Relaxed structures: P63/mmc LaSeF(10-10) on Fd-3m Si(100)

2 cells of LaSeF(10-10) on 5 of Si(100), with [1-210] along [01-3]; the film is strained by +4.8% and +2.1% in the plane and −2.0% along its normal. The learned potential PET-MAD placed the film on the substrate, for up to three pairs of terminations. DFT then relaxed up to 6 Å on each side of the interface, with the rest of the substrate held and the rest of the film rigid, and the same atoms of each slab alone.

The interface (20 F, 10 H, 20 La, 20 Se and 85 Si atoms), relaxed in r2SCAN+rVV10:
155
Lattice="3.8403 7.6806 0 -7.6806 3.8403 0 0 0 57.6" pbc="T T F"
H -1.918 1.659 7.284
H -5.758 5.5 7.284
H -1.918 5.5 7.284
H 1.923 5.5 7.284
H -1.918 9.34 7.284
H -5.766 3.691 8.434
H -1.926 3.691 8.434
H -5.766 7.531 8.434
H -1.926 7.531 8.434
H 1.915 7.531 8.434
Si -1.92 2.223 8.657
Si -5.761 6.063 8.657
Si -1.92 6.063 8.657
Si 1.92 6.063 8.657
Si -1.92 9.904 8.657
Si -0.001 1.895 9.948
Si -3.842 5.736 9.948
Si -0.001 5.736 9.948
Si -3.842 9.576 9.948
Si -0.001 9.576 9.948
Si -3.84 3.818 11.305
Si 0 3.818 11.305
Si -3.84 7.658 11.305
Si 0 7.658 11.305
Si -3.84 11.498 11.305
Si -5.761 3.842 12.661
Si -1.921 3.842 12.661
Si 1.92 3.842 12.661
Si -1.921 7.683 12.661
Si 1.92 7.683 12.661
Si -1.92 1.92 14.016
Si -5.76 5.76 14.016
Si -1.92 5.76 14.016
Si 1.92 5.76 14.016
Si -1.92 9.601 14.016
Si -3.84 1.92 15.373
Si 0 1.92 15.373
Si -3.84 5.76 15.373
Si 0 5.76 15.373
Si -3.84 9.601 15.373
Si 0 0 16.731
Si -3.84 3.84 16.731
Si 0 3.84 16.731
Si -3.84 7.681 16.731
Si 0 7.681 16.731
Si -5.76 3.84 18.089
Si -1.92 3.84 18.089
Si 1.92 3.84 18.089
Si -1.92 7.681 18.089
Si 1.92 7.681 18.089
Si -1.92 1.92 19.447
Si -5.76 5.76 19.447
Si -1.92 5.76 19.447
Si 1.92 5.76 19.447
Si -1.92 9.601 19.447
Si -3.84 1.92 20.804
Si 0 1.92 20.804
Si -3.84 5.76 20.804
Si 0 5.76 20.804
Si -3.84 9.601 20.804
Si 0 0 22.162
Si -3.84 3.84 22.162
Si 0 3.84 22.162
Si -3.84 7.681 22.162
Si 0 7.681 22.162
Si -5.76 3.84 23.52
Si -1.92 3.84 23.52
Si 1.92 3.84 23.52
Si -1.92 7.681 23.52
Si 1.92 7.681 23.52
Si -1.92 1.92 24.878
Si -5.76 5.76 24.878
Si -1.92 5.76 24.878
Si 1.92 5.76 24.878
Si -1.92 9.601 24.878
Si -0.009 1.861 26.242
Si -3.818 1.979 26.209
Si 0 5.686 26.22
Si -3.847 5.821 26.218
Si -3.857 9.611 26.296
Si 0.049 7.669 27.442
Si -0.094 3.753 27.613
Si -3.784 3.931 27.557
Si -3.867 7.687 27.676
Si 3.782 7.677 27.706
Si -1.804 7.57 28.833
Si -5.696 3.922 28.897
Si 1.828 3.757 29.011
Si -1.975 3.836 29.062
Si 1.796 7.838 29.063
Si 0.945 5.795 29.811
Si -1.146 9.569 29.842
Si -1.337 5.783 30.336
Si -6.117 5.701 30.426
Si -2.638 2.003 30.473
F -4.431 5.741 31.181
F -2.155 9.429 31.309
La -3.116 7.376 32.649
La -5.246 3.727 32.685
Se -4.222 10.322 33.646
Se -2.432 4.599 33.766
Se -6.125 6.557 33.786
Se -0.453 8.401 33.808
La -1.4 1.706 34.882
La 0.562 5.545 34.938
F -5.258 3.644 34.992
F -3.293 7.469 34.972
F -0.451 3.632 36.08
La -4.281 5.57 36.115
F 1.528 7.462 36.087
La -2.357 9.388 36.1
Se -3.293 2.652 37.296
Se -7.186 4.611 37.301
Se -1.362 6.499 37.313
Se -5.257 8.449 37.308
La -0.434 3.633 38.533
F -4.278 5.555 38.481
La 1.486 7.473 38.533
F -2.358 9.395 38.481
La -5.234 3.633 39.649
La -3.314 7.473 39.649
F -1.399 1.716 39.701
F 0.521 5.557 39.701
Se -2.35 4.598 40.876
Se -6.192 6.513 40.875
Se -0.429 8.438 40.876
Se -4.272 10.353 40.875
F -5.238 3.635 42.05
F -3.318 7.475 42.05
La -1.394 1.713 42.101
La 0.526 5.553 42.101
La -4.274 5.553 43.218
La -2.354 9.394 43.218
F -0.439 3.636 43.269
F 1.481 7.477 43.269
Se -3.331 2.682 44.441
Se -7.144 4.582 44.44
Se -1.411 6.523 44.441
Se -5.223 8.422 44.44
F -4.281 5.555 45.615
F -2.361 9.396 45.615
La -0.439 3.642 45.671
La 1.482 7.482 45.671
F -1.394 1.717 46.83
La -5.245 3.635 46.81
F 0.526 5.558 46.83
La -3.325 7.475 46.81
Se -2.359 4.607 47.984
Se -6.196 6.514 47.979
Se -0.439 8.448 47.984
Se -4.276 10.355 47.979
La -1.407 1.706 49.159
La 0.513 5.546 49.159
F -0.447 3.623 50.313
F 1.473 7.464 50.313

The strained slab of P63/mmc LaSeF(10-10) alone (20 F, 20 La and 20 Se atoms), relaxed in r2SCAN+rVV10:
60
Lattice="3.8403 7.6806 0 -7.6806 3.8403 0 0 0 32" pbc="T T F"
F -4.325 5.508 6.558
F -2.405 9.348 6.556
La -5.282 3.608 7.73
La -3.358 7.449 7.73
Se -2.371 4.589 8.864
Se -6.236 6.515 8.867
Se -0.454 8.427 8.863
Se -4.312 10.359 8.863
F -5.266 3.629 10.045
F -3.346 7.47 10.044
La -1.421 1.716 10.072
La 0.491 5.559 10.075
La -4.304 5.551 11.212
La -2.384 9.393 11.212
F -0.461 3.638 11.256
F 1.46 7.478 11.254
Se -3.331 2.672 12.421
Se -7.194 4.602 12.423
Se -1.41 6.513 12.421
Se -5.273 8.443 12.422
F -4.302 5.559 13.604
F -2.382 9.4 13.604
La -0.458 3.638 13.656
La 1.462 7.478 13.656
F -1.424 1.721 14.824
La -5.258 3.638 14.773
F 0.496 5.561 14.824
La -3.338 7.478 14.773
Se -2.374 4.602 15.999
Se -6.216 6.518 15.998
Se -0.454 8.443 15.999
Se -4.296 10.358 15.998
La -1.418 1.717 17.225
F -5.263 3.639 17.173
La 0.502 5.558 17.225
F -3.342 7.48 17.173
La -4.298 5.558 18.341
La -2.378 9.398 18.341
F -0.464 3.641 18.393
F 1.456 7.482 18.393
Se -3.355 2.687 19.565
Se -7.168 4.587 19.564
Se -1.435 6.527 19.565
Se -5.248 8.427 19.564
F -4.305 5.56 20.738
F -2.385 9.4 20.738
La -0.463 3.647 20.794
La 1.457 7.487 20.794
La -5.269 3.639 21.934
La -3.349 7.48 21.934
F -1.419 1.722 21.954
F 0.501 5.562 21.954
Se -2.384 4.612 23.107
Se -6.221 6.519 23.102
Se -0.463 8.452 23.107
Se -4.301 10.359 23.102
La -1.431 1.71 24.282
La 0.489 5.551 24.282
F -0.471 3.628 25.437
F 1.449 7.468 25.437
